Relaxed crystal structures

Pb2ZrTiO6 (R3), relaxed in r2SCAN:
{"group": "R3", "cell": {"a": 5.734, "c": 14.236}, "sites": [["Pb", "3a", 0, 0, 0.283], ["Pb", "3a", 0, 0, 0.7805], ["Zr", "3a", 0, 0, 0.013], ["Ti", "3a", 0, 0, 0.513], ["O", "9b", 0.1646, 0.3535, 0.0821], ["O", "9b", 0.6669, 0.8436, 0.577]]}

SrPbTi2O6 (Imm2), relaxed in r2SCAN:
{"group": "Imm2", "cell": {"a": 7.798, "b": 5.581, "c": 5.632}, "sites": [["Pb", "2a", 0, 0, 0.07], ["Sr", "2b", 0, 0.5, 0.5502], ["Ti", "4c", 0.2513, 0, 0.5509], ["O", "2a", 0, 0, 0.5132], ["O", "2b", 0, 0.5, 0.0116], ["O", "8e", 0.2455, 0.2495, 0.2669]]}

CaPbTi2O6 (Pmm2), relaxed in r2SCAN:
{"group": "Pmm2", "cell": {"a": 7.581, "b": 3.736, "c": 4.581}, "sites": [["Pb", "1a", 0, 0, 0], ["Ca", "1c", 0.5, 0, -0.0078], ["Ti", "2f", 0.2592, 0.5, 0.4362], ["O", "1b", 0, 0.5, 0.3334], ["O", "1d", 0.5, 0.5, 0.3159], ["O", "2e", 0.2523, 0, 0.32], ["O", "2f", 0.2831, 0.5, 0.8157]]}
